Relaxed structures from a DFT study of the etch step *NH + HCl(g) → Cl (on 1 Ta) + *NH-H (HCl splitting its H-Cl bond; once the site has reacted with 1 HCl) on bare cubic TaN(100), distorted

They can include metastable forms and reference structures, such as a clean host or a free molecule. Learned potentials proposed many of the starting structures, and made any amorphous part.

A slab (48 N and 48 Ta atoms), relaxed in r2SCAN+rVV10 with the first 32 atoms held:
96
Lattice="12.4087 0 0 0 12.4087 0 0 0 20" pbc="T T F"
N 0 0 6
N 3.102 0 6
N 6.204 0 6
N 9.306 0 6
Ta 1.551 1.551 6
Ta 4.653 1.551 6
Ta 7.755 1.551 6
Ta 10.858 1.551 6
N 0 3.102 6
N 3.102 3.102 6
N 6.204 3.102 6
N 9.306 3.102 6
Ta 1.551 4.653 6
Ta 4.653 4.653 6
Ta 7.755 4.653 6
Ta 10.858 4.653 6
N 0 6.204 6
N 3.102 6.204 6
N 6.204 6.204 6
N 9.306 6.204 6
Ta 1.551 7.755 6
Ta 4.653 7.755 6
Ta 7.755 7.755 6
Ta 10.858 7.755 6
N 0 9.306 6
N 3.102 9.306 6
N 6.204 9.306 6
N 9.306 9.306 6
Ta 1.551 10.858 6
Ta 4.653 10.858 6
Ta 7.755 10.858 6
Ta 10.858 10.858 6
N 4.607 1.362 8.102
N 10.846 1.38 8.145
N 1.596 1.74 8.102
N 7.768 1.722 8.146
Ta 9.449 3.104 8.114
N 1.596 4.465 8.102
N 7.763 4.483 8.144
N 4.607 4.842 8.102
N 10.851 4.826 8.145
Ta 9.166 6.204 8.115
N 4.607 7.567 8.103
N 10.847 7.585 8.146
N 1.599 7.945 8.103
N 7.765 7.926 8.147
Ta 9.447 9.307 8.114
N 1.598 10.67 8.102
N 7.763 10.686 8.145
N 4.608 11.047 8.102
N 10.849 11.028 8.145
Ta 9.165 12.407 8.115
Ta 0.149 0 8.194
Ta 2.886 0.001 8.161
Ta 6.293 0.002 8.23
Ta 3.319 3.102 8.161
Ta 6.057 3.101 8.194
Ta 12.319 3.101 8.23
Ta 0.15 6.206 8.194
Ta 2.885 6.204 8.161
Ta 6.293 6.205 8.231
Ta 3.32 9.307 8.16
Ta 6.055 9.306 8.194
Ta 12.321 9.306 8.23
Ta 7.627 1.434 10.245
Ta 4.773 1.471 10.222
Ta 1.432 1.629 10.221
Ta 10.983 1.669 10.243
Ta 10.985 4.538 10.243
Ta 1.431 4.575 10.221
Ta 4.774 4.732 10.222
Ta 7.628 4.77 10.243
Ta 7.629 7.637 10.244
Ta 4.773 7.678 10.222
Ta 1.431 7.835 10.223
Ta 10.985 7.874 10.244
Ta 10.986 10.741 10.243
Ta 1.431 10.778 10.222
Ta 4.773 10.935 10.221
Ta 7.628 10.974 10.243
N 9.297 0.001 10.347
N 9.317 3.103 10.348
N 9.297 6.204 10.349
N 9.317 9.307 10.347
N 3.067 0 10.362
N 3.137 3.103 10.362
N 3.068 6.204 10.362
N 3.138 9.307 10.363
N 12.377 0 10.543
N 6.237 3.101 10.543
N 12.376 6.205 10.543
N 6.238 9.306 10.544
N 6.178 0 10.917
N 0.026 3.101 10.916
N 6.178 6.205 10.919
N 0.026 9.306 10.922

A slab (1 Cl, 1 H, 48 N and 48 Ta atoms), relaxed in r2SCAN+rVV10 with the first 32 atoms held:
98
Lattice="12.4087 0 0 0 12.4087 0 0 0 20" pbc="T T F"
N 0 0 6
N 3.102 0 6
N 6.204 0 6
N 9.306 0 6
Ta 1.551 1.551 6
Ta 4.653 1.551 6
Ta 7.755 1.551 6
Ta 10.858 1.551 6
N 0 3.102 6
N 3.102 3.102 6
N 6.204 3.102 6
N 9.306 3.102 6
Ta 1.551 4.653 6
Ta 4.653 4.653 6
Ta 7.755 4.653 6
Ta 10.858 4.653 6
N 0 6.204 6
N 3.102 6.204 6
N 6.204 6.204 6
N 9.306 6.204 6
Ta 1.551 7.755 6
Ta 4.653 7.755 6
Ta 7.755 7.755 6
Ta 10.858 7.755 6
N 0 9.306 6
N 3.102 9.306 6
N 6.204 9.306 6
N 9.306 9.306 6
Ta 1.551 10.858 6
Ta 4.653 10.858 6
Ta 7.755 10.858 6
Ta 10.858 10.858 6
N 10.916 1.314 8.124
N 4.833 1.485 8.107
N 1.4 1.626 8.132
N 7.695 1.784 8.125
Ta 12.194 3.081 8.142
N 1.546 4.437 8.108
N 4.484 4.752 8.085
N 10.891 4.81 8.113
Ta 0.181 6.203 8.129
N 4.711 7.524 8.134
N 11.019 7.698 8.127
N 7.623 7.825 8.132
N 1.491 7.993 8.137
Ta 5.991 9.289 8.143
N 7.741 10.641 8.128
N 1.724 10.733 8.123
N 4.681 11.031 8.09
N 10.701 10.971 8.093
Ta 6.396 12.407 8.133
Ta 9.173 0.009 8.216
Ta 3.072 0.06 8.205
Ta 3.168 2.993 8.183
Ta 9.482 3.082 8.185
Ta 6.118 3.262 8.163
N 7.911 4.52 8.165
Ta 6.276 6.062 8.171
Ta 2.973 6.225 8.215
Ta 9.301 6.21 8.234
Ta 9.38 9.225 8.209
Ta 3.275 9.278 8.181
Ta 12.343 9.48 8.158
Ta 0.084 12.263 8.162
Ta 1.677 1.429 10.234
Ta 4.531 1.45 10.215
Ta 7.863 1.467 10.212
Ta 10.768 1.516 10.205
Ta 4.605 4.707 10.199
Ta 1.653 4.755 10.211
Ta 1.672 7.678 10.221
Ta 4.57 7.686 10.219
Ta 7.845 7.674 10.22
Ta 10.735 7.685 10.227
Ta 4.546 10.937 10.211
Ta 7.862 10.938 10.224
Ta 10.798 10.893 10.204
Ta 1.665 10.967 10.224
N 6.219 3.114 10.323
N 12.407 3.091 10.253
Ta 7.879 4.764 10.253
N 6.195 9.296 10.314
N 12.402 9.297 10.33
N 6.226 0.002 10.421
Ta 10.772 4.737 10.407
N 0.038 6.237 10.384
N 12.406 0.016 10.467
N 3.085 3.095 10.497
N 9.261 3.095 10.505
N 6.206 6.22 10.506
N 3.089 9.31 10.535
N 9.282 9.309 10.559
N 3.129 6.192 10.795
N 9.337 12.401 10.773
N 3.124 12.403 10.944
N 9.245 6.296 11.212
H 9.262 6.291 12.242
Cl 11.108 4.502 12.791

A slab (1 Cl, 1 H, 48 N and 48 Ta atoms, net moment 0.2 μB), relaxed in r2SCAN+rVV10 with the first 32 atoms held:
98
Lattice="12.4087 0 0 0 12.4087 0 0 0 22.5" pbc="T T F"
N 0 0 6
N 3.102 0 6
N 6.204 0 6
N 9.306 0 6
Ta 1.551 1.551 6
Ta 4.653 1.551 6
Ta 7.755 1.551 6
Ta 10.858 1.551 6
N 0 3.102 6
N 3.102 3.102 6
N 6.204 3.102 6
N 9.306 3.102 6
Ta 1.551 4.653 6
Ta 4.653 4.653 6
Ta 7.755 4.653 6
Ta 10.858 4.653 6
N 0 6.204 6
N 3.102 6.204 6
N 6.204 6.204 6
N 9.306 6.204 6
Ta 1.551 7.755 6
Ta 4.653 7.755 6
Ta 7.755 7.755 6
Ta 10.858 7.755 6
N 0 9.306 6
N 3.102 9.306 6
N 6.204 9.306 6
N 9.306 9.306 6
Ta 1.551 10.858 6
Ta 4.653 10.858 6
Ta 7.755 10.858 6
Ta 10.858 10.858 6
Ta 6.388 0.001 8.134
N 4.716 1.388 8.113
N 10.878 1.363 8.128
N 7.721 1.758 8.117
Ta 6.014 3.127 8.148
Ta 12.235 3.088 8.13
N 1.546 4.456 8.13
N 4.67 4.847 8.111
N 10.905 4.803 8.113
Ta 0.177 6.194 8.126
Ta 6.395 6.208 8.12
N 4.681 7.561 8.127
N 10.93 7.627 8.134
N 7.749 7.931 8.139
N 1.526 7.951 8.137
Ta 6.009 9.294 8.145
Ta 12.261 9.37 8.133
N 7.731 10.665 8.14
N 4.702 11.024 8.1
N 10.839 11.061 8.114
Ta 0.168 12.379 8.112
Ta 3.027 0.001 8.225
Ta 9.17 0.008 8.235
N 1.53 1.705 8.151
Ta 3.236 3.089 8.211
Ta 9.447 3.12 8.249
N 7.756 4.491 8.199
Ta 2.997 6.207 8.235
Ta 9.269 6.186 8.238
Ta 3.244 9.306 8.214
Ta 9.432 9.308 8.244
N 1.578 10.688 8.168
Ta 4.55 1.469 10.224
Ta 7.841 1.468 10.207
Ta 10.771 1.63 10.209
Ta 1.641 4.746 10.224
Ta 4.555 4.669 10.207
Ta 1.665 7.671 10.228
Ta 4.564 7.717 10.22
Ta 7.851 7.693 10.234
Ta 10.73 7.693 10.246
Ta 10.78 10.779 10.207
Ta 4.556 10.925 10.22
Ta 7.858 10.9 10.226
Ta 1.709 1.431 10.251
N 0.006 3.095 10.274
N 6.185 3.111 10.327
Ta 7.879 4.74 10.277
N 6.198 9.292 10.338
N 12.386 9.283 10.329
Ta 1.706 10.965 10.256
N 0.029 0.001 10.356
Ta 10.763 4.7 10.411
N 0.02 6.228 10.376
N 6.216 6.199 10.412
N 6.229 12.4 10.431
N 3.07 3.097 10.566
N 9.212 3.091 10.591
N 3.081 9.304 10.583
N 9.26 9.296 10.657
N 9.387 12.407 10.652
N 3.143 6.199 10.783
N 3.141 12.4 10.957
N 9.229 6.282 11.227
H 9.243 6.264 12.257
Cl 11.117 4.485 12.8

A slab (2 Cl, 2 H, 48 N and 48 Ta atoms, net moment 0.8 μB), relaxed in r2SCAN+rVV10 with the first 32 atoms held:
100
Lattice="12.4087 0 0 0 12.4087 0 0 0 22.5" pbc="T T F"
N 0 0 6
N 3.102 0 6
N 6.204 0 6
N 9.306 0 6
Ta 1.551 1.551 6
Ta 4.653 1.551 6
Ta 7.755 1.551 6
Ta 10.858 1.551 6
N 0 3.102 6
N 3.102 3.102 6
N 6.204 3.102 6
N 9.306 3.102 6
Ta 1.551 4.653 6
Ta 4.653 4.653 6
Ta 7.755 4.653 6
Ta 10.858 4.653 6
N 0 6.204 6
N 3.102 6.204 6
N 6.204 6.204 6
N 9.306 6.204 6
Ta 1.551 7.755 6
Ta 4.653 7.755 6
Ta 7.755 7.755 6
Ta 10.858 7.755 6
N 0 9.306 6
N 3.102 9.306 6
N 6.204 9.306 6
N 9.306 9.306 6
Ta 1.551 10.858 6
Ta 4.653 10.858 6
Ta 7.755 10.858 6
Ta 10.858 10.858 6
Ta 0.209 0.011 8.15
Ta 6.347 0.007 8.111
N 10.898 1.37 8.112
N 1.527 1.747 8.098
N 7.743 1.728 8.14
Ta 6.057 3.107 8.113
N 1.52 4.463 8.118
N 4.661 4.835 8.141
N 10.915 4.83 8.119
Ta 6.344 6.212 8.122
N 10.911 7.589 8.106
N 7.756 7.923 8.142
N 1.512 7.961 8.102
Ta 6.057 9.314 8.113
N 1.521 10.68 8.113
N 4.658 11.034 8.131
N 10.901 11.057 8.105
Ta 2.955 0.007 8.216
Ta 9.217 0.003 8.237
N 4.659 1.387 8.156
Ta 3.203 3.106 8.248
Ta 9.461 3.114 8.21
Ta 12.196 3.097 8.152
N 7.75 4.498 8.17
Ta 0.212 6.21 8.152
Ta 2.96 6.213 8.212
N 4.661 7.59 8.164
Ta 3.198 9.308 8.245
Ta 9.462 9.31 8.207
Ta 12.192 9.328 8.151
N 7.74 10.694 8.156
Ta 9.27 6.202 8.256
Ta 7.882 1.439 10.24
Ta 10.742 1.474 10.222
Ta 1.66 1.565 10.208
Ta 4.55 1.647 10.237
Ta 1.661 4.623 10.218
Ta 4.541 4.557 10.232
Ta 7.851 4.743 10.238
Ta 7.853 7.664 10.224
Ta 1.663 7.781 10.21
Ta 4.543 7.841 10.245
Ta 4.547 10.749 10.223
Ta 1.663 10.831 10.217
Ta 10.739 10.94 10.218
Ta 7.88 10.971 10.248
N 12.389 3.102 10.293
Ta 10.729 4.753 10.343
N 0.058 6.204 10.331
Ta 10.733 7.666 10.336
N 12.389 9.311 10.291
N 0.037 0 10.396
N 6.213 0.002 10.362
N 6.206 3.11 10.354
N 6.194 6.205 10.374
N 6.207 9.299 10.352
N 9.258 3.091 10.544
N 9.257 9.323 10.54
N 3.147 6.202 10.595
N 3.156 12.406 10.592
N 3.053 3.095 10.801
N 3.056 9.307 10.81
N 9.325 0.003 10.916
N 9.174 6.213 11.2
H 9.136 6.219 12.228
Cl 11.21 4.653 12.879
Cl 11.218 7.77 12.871
H 11.27 6.21 12.973

A slab (2 Cl, 2 H, 48 N and 48 Ta atoms, net moment 0.3 μB), relaxed in r2SCAN+rVV10 with the first 32 atoms held:
100
Lattice="12.4087 0 0 0 12.4087 0 0 0 22.5" pbc="T T F"
N 0 0 6
N 3.102 0 6
N 6.204 0 6
N 9.306 0 6
Ta 1.551 1.551 6
Ta 4.653 1.551 6
Ta 7.755 1.551 6
Ta 10.858 1.551 6
N 0 3.102 6
N 3.102 3.102 6
N 6.204 3.102 6
N 9.306 3.102 6
Ta 1.551 4.653 6
Ta 4.653 4.653 6
Ta 7.755 4.653 6
Ta 10.858 4.653 6
N 0 6.204 6
N 3.102 6.204 6
N 6.204 6.204 6
N 9.306 6.204 6
Ta 1.551 7.755 6
Ta 4.653 7.755 6
Ta 7.755 7.755 6
Ta 10.858 7.755 6
N 0 9.306 6
N 3.102 9.306 6
N 6.204 9.306 6
N 9.306 9.306 6
Ta 1.551 10.858 6
Ta 4.653 10.858 6
Ta 7.755 10.858 6
Ta 10.858 10.858 6
N 7.943 4.657 8.037
N 10.661 4.659 8.04
N 1.362 1.593 8.11
N 4.832 1.595 8.123
N 7.564 1.598 8.1
N 11.043 1.591 8.115
Ta 3.097 2.881 8.148
Ta 9.304 2.915 8.143
N 1.737 4.605 8.141
N 4.454 4.606 8.122
N 7.628 7.725 8.143
N 10.976 7.734 8.138
N 1.351 7.782 8.144
Ta 3.1 9.124 8.114
Ta 9.297 9.192 8.106
Ta 6.264 9.438 8.125
Ta 12.347 9.447 8.121
N 1.703 10.807 8.144
N 4.499 10.806 8.127
N 7.929 10.91 8.115
N 10.672 10.905 8.111
Ta 3.099 0.121 8.166
Ta 9.303 0.182 8.195
Ta 6.216 3.305 8.175
Ta 12.385 3.302 8.181
Ta 6.222 6.074 8.229
Ta 12.381 6.071 8.225
Ta 3.1 6.309 8.228
N 4.842 7.78 8.17
Ta 0.004 12.32 8.23
Ta 6.196 12.326 8.228
Ta 9.303 6.321 8.415
Ta 1.494 1.42 10.214
Ta 4.718 1.421 10.222
Ta 7.673 1.451 10.219
Ta 10.945 1.454 10.226
Ta 7.668 4.61 10.204
Ta 10.945 4.607 10.202
Ta 1.545 4.757 10.229
Ta 4.667 4.759 10.22
Ta 1.64 7.644 10.226
Ta 4.571 7.649 10.241
N 9.306 9.455 10.247
Ta 1.444 10.967 10.228
Ta 4.771 10.969 10.221
Ta 7.665 10.986 10.216
Ta 10.954 10.99 10.214
N 3.103 3.065 10.322
N 9.307 3.083 10.31
N 0.11 3.058 10.419
N 6.098 3.059 10.416
Ta 7.861 7.713 10.414
Ta 10.751 7.711 10.41
N 3.102 9.285 10.353
N 6.215 9.313 10.372
N 12.395 9.314 10.36
N 9.308 0.014 10.538
N 3.105 12.345 10.543
N 6.236 6.279 10.567
N 12.378 6.279 10.561
N 3.104 6.142 10.767
N 0.003 0.014 10.89
N 6.207 0.013 10.894
N 9.308 7.373 11.787
H 9.307 6.594 12.439
Cl 7.754 4.43 12.778
H 9.315 4.385 12.848
Cl 10.858 4.431 12.783

A slab (2 Cl, 2 H, 48 N and 48 Ta atoms), relaxed in r2SCAN+rVV10 with the first 32 atoms held:
100
Lattice="12.4087 0 0 0 12.4087 0 0 0 22.5" pbc="T T F"
N 0 0 6
N 3.102 0 6
N 6.204 0 6
N 9.306 0 6
Ta 1.551 1.551 6
Ta 4.653 1.551 6
Ta 7.755 1.551 6
Ta 10.858 1.551 6
N 0 3.102 6
N 3.102 3.102 6
N 6.204 3.102 6
N 9.306 3.102 6
Ta 1.551 4.653 6
Ta 4.653 4.653 6
Ta 7.755 4.653 6
Ta 10.858 4.653 6
N 0 6.204 6
N 3.102 6.204 6
N 6.204 6.204 6
N 9.306 6.204 6
Ta 1.551 7.755 6
Ta 4.653 7.755 6
Ta 7.755 7.755 6
Ta 10.858 7.755 6
N 0 9.306 6
N 3.102 9.306 6
N 6.204 9.306 6
N 9.306 9.306 6
Ta 1.551 10.858 6
Ta 4.653 10.858 6
Ta 7.755 10.858 6
Ta 10.858 10.858 6
Ta 6.392 0.002 8.131
N 10.912 1.318 8.127
N 4.835 1.493 8.106
N 1.399 1.622 8.131
N 7.699 1.787 8.129
Ta 12.196 3.08 8.141
N 1.544 4.44 8.109
N 4.488 4.752 8.083
N 10.894 4.816 8.106
Ta 0.183 6.206 8.131
N 4.714 7.529 8.121
N 11.024 7.704 8.134
N 7.611 7.823 8.135
N 1.496 7.997 8.141
Ta 5.99 9.294 8.147
N 7.744 10.642 8.119
N 1.727 10.742 8.121
N 4.679 11.036 8.092
N 10.691 10.957 8.092
Ta 9.174 0.013 8.212
Ta 3.075 0.065 8.21
Ta 3.168 3 8.188
Ta 9.482 3.086 8.195
Ta 6.125 3.268 8.159
N 7.915 4.53 8.177
Ta 6.282 6.06 8.166
Ta 2.975 6.226 8.209
Ta 9.302 6.223 8.236
Ta 9.365 9.205 8.209
Ta 3.275 9.285 8.182
Ta 12.349 9.486 8.156
Ta 0.074 12.261 8.162
Ta 1.672 1.433 10.235
Ta 4.53 1.455 10.214
Ta 7.864 1.473 10.216
Ta 10.767 1.52 10.21
Ta 4.589 4.707 10.197
Ta 1.656 4.757 10.215
Ta 1.675 7.678 10.224
Ta 4.554 7.685 10.21
Ta 10.751 7.681 10.228
Ta 4.544 10.942 10.212
Ta 10.804 10.908 10.202
Ta 1.663 10.968 10.222
Ta 7.862 10.959 10.215
N 0.004 3.09 10.255
N 6.218 3.122 10.318
Ta 7.893 4.761 10.257
Ta 7.857 7.677 10.257
N 6.191 9.302 10.305
N 12.399 9.303 10.328
N 6.224 0.009 10.423
Ta 10.783 4.727 10.393
N 0.041 6.237 10.39
N -0.001 0.021 10.475
N 3.08 3.093 10.507
N 9.261 3.094 10.522
N 6.201 6.209 10.461
N 3.087 9.315 10.537
N 9.3 9.322 10.526
N 3.127 6.194 10.816
N 9.338 12.406 10.782
N 3.121 12.406 10.937
N 9.285 6.271 11.209
H 9.338 6.235 12.235
Cl 11.115 4.498 12.797
Cl 7.246 8.2 13.01
H 7.952 7.426 13.763
